Relaxed structures: P-62m TaN(11-20) on Fm-3m CaSe(100)

2 cells of TaN(11-20) on 3 of CaSe(100), with [0001] along [001]; the film is strained by +1.9% and −1.3% in the plane and +0.2% along its normal. The learned potential PET-MAD placed the film on the substrate, for up to three pairs of terminations. DFT then relaxed up to 6 Å on each side of the interface, with the rest of the substrate held and the rest of the film rigid, and the same atoms of each slab alone.

The interface (21 Ca, 30 N, 21 Se and 30 Ta atoms), relaxed in r2SCAN+rVV10:
102
Lattice="4.1864 4.1864 0 -8.3727 4.1864 0 0 0 46.08" pbc="T T F"
Se -2.093 2.092 7.129
Se -6.279 6.279 7.129
Se -2.093 6.279 7.129
Ca -4.186 4.185 7.241
Ca 0.001 4.185 7.241
Ca -4.186 8.372 7.241
Ca -2.093 2.093 10.094
Ca 2.094 2.093 10.094
Se -4.188 4.186 10.135
Se -0.002 4.186 10.135
Se 4.185 4.186 10.135
Ca -2.093 6.279 10.094
Ca 0 0 13.073
Se -2.093 2.093 13.073
Se 2.093 2.093 13.073
Ca -4.186 4.186 13.073
Ca 0 4.186 13.073
Se -2.093 6.279 13.073
Se 0 0 16.033
Ca -2.093 2.093 16.033
Ca 2.093 2.093 16.033
Se -4.186 4.186 16.033
Se 0 4.186 16.033
Ca -2.093 6.279 16.033
Ca 0 0 18.994
Se -2.093 2.093 18.994
Se 2.093 2.093 18.994
Ca -4.186 4.186 18.994
Ca 0 4.186 18.994
Se -2.093 6.279 18.994
Se -0.003 4.187 21.924
Ca -6.27 6.268 21.923
Ca -2.107 6.293 21.914
Se -0.005 0.004 21.95
Ca -2.087 2.085 21.964
Se -4.174 4.173 21.96
Se 2.082 2.104 24.787
Ca 0.029 4.154 24.822
Se -2.089 6.276 24.778
Se -2.053 2.048 24.938
Ca -4.102 4.101 24.983
Ca -4.111 8.296 25.031
N -4.612 2.551 27.481
N -2.55 4.612 27.48
N -7.111 4.92 27.476
N -4.921 7.11 27.477
N -0.57 2.742 27.89
N 1.444 4.756 27.891
Ta -2.724 2.725 28.307
Ta 1.518 2.667 28.304
Ta -0.593 0.591 28.39
Ta -5.852 3.747 28.405
Ta -0.645 4.832 28.37
Ta -3.748 5.851 28.405
N 0.631 1.474 29.995
N 2.708 3.552 29.995
N -1.849 3.932 29.993
N 0.257 6.038 29.993
N -5.841 3.75 30.453
N -3.751 5.841 30.452
Ta -0.615 2.697 30.999
Ta -3.741 3.747 30.999
Ta 1.488 4.801 31
Ta -5.852 5.845 30.999
Ta -1.647 5.839 31.005
Ta -3.756 7.934 31.004
N -4.617 2.539 32.572
N -2.524 4.632 32.572
N -7.069 4.959 32.572
N -4.976 7.052 32.572
N -0.61 2.701 33.049
N 1.483 4.795 33.049
Ta -0.607 0.606 33.599
Ta -2.706 2.705 33.601
Ta 1.486 2.699 33.599
Ta -5.842 3.751 33.619
Ta -0.613 4.798 33.601
Ta -3.749 5.844 33.619
N 0.583 1.51 35.212
N 2.676 3.603 35.212
N -1.806 3.897 35.21
N 0.287 5.99 35.21
N -5.846 3.751 35.611
N -3.753 5.844 35.611
Ta -3.756 3.754 36.166
Ta -5.84 5.84 36.171
Ta -1.663 5.847 36.166
Ta -3.747 7.933 36.171
Ta -0.612 2.706 36.339
Ta 1.481 4.799 36.339
N -4.733 2.638 37.759
N -2.64 4.731 37.759
N -6.954 4.858 37.769
N -4.861 6.951 37.769
Ta -0.606 0.608 38.598
Ta -2.704 2.703 38.588
Ta 1.487 2.701 38.598
Ta -0.61 4.796 38.588
N -0.604 2.7 38.727
N 1.489 4.793 38.727
Ta -5.838 3.743 38.975
Ta -3.744 5.836 38.975

The strained slab of P-62m TaN(11-20) alone (30 N and 30 Ta atoms), relaxed in r2SCAN+rVV10:
60
Lattice="4.1864 4.1864 0 -8.3727 4.1864 0 0 0 25.6" pbc="T T F"
N -4.625 2.526 7.056
N -2.532 4.619 7.056
N -7.059 4.957 7.057
N -4.966 7.05 7.057
N -0.609 2.695 7.447
N 1.484 4.788 7.447
Ta -0.579 0.57 7.892
Ta -2.732 2.727 7.891
Ta 1.514 2.663 7.892
Ta -0.639 4.82 7.891
Ta -5.842 3.741 7.961
Ta -3.749 5.834 7.962
N 0.619 1.462 9.56
N 2.712 3.555 9.56
N -1.839 3.927 9.56
N 0.254 6.02 9.56
N -5.843 3.741 10.015
N -3.749 5.834 10.015
Ta -0.61 2.694 10.567
Ta -3.742 3.74 10.567
Ta 1.483 4.787 10.567
Ta -5.851 5.835 10.567
Ta -1.649 5.833 10.567
Ta -3.758 7.929 10.567
N -4.617 2.531 12.138
N -2.524 4.624 12.138
N -7.069 4.951 12.138
N -4.976 7.044 12.138
N -0.61 2.693 12.615
N 1.483 4.786 12.615
Ta -0.607 0.598 13.165
Ta -2.706 2.697 13.167
Ta 1.486 2.691 13.165
Ta -5.842 3.742 13.185
Ta -0.612 4.79 13.167
Ta -3.749 5.835 13.185
N 0.583 1.502 14.778
N 2.677 3.595 14.778
N -1.806 3.889 14.776
N 0.287 5.982 14.776
N -5.846 3.743 15.177
N -3.753 5.836 15.177
Ta -3.756 3.746 15.732
Ta -5.84 5.832 15.737
Ta -1.663 5.839 15.732
Ta -3.747 7.925 15.737
Ta -0.612 2.698 15.905
Ta 1.481 4.791 15.905
N -4.733 2.629 17.325
N -2.64 4.723 17.325
N -6.954 4.85 17.335
N -4.861 6.943 17.335
Ta -0.606 0.599 18.164
Ta -2.703 2.694 18.154
Ta 1.487 2.693 18.164
Ta -0.61 4.788 18.154
N -0.604 2.692 18.293
N 1.489 4.785 18.293
Ta -5.837 3.735 18.541
Ta -3.744 5.828 18.541
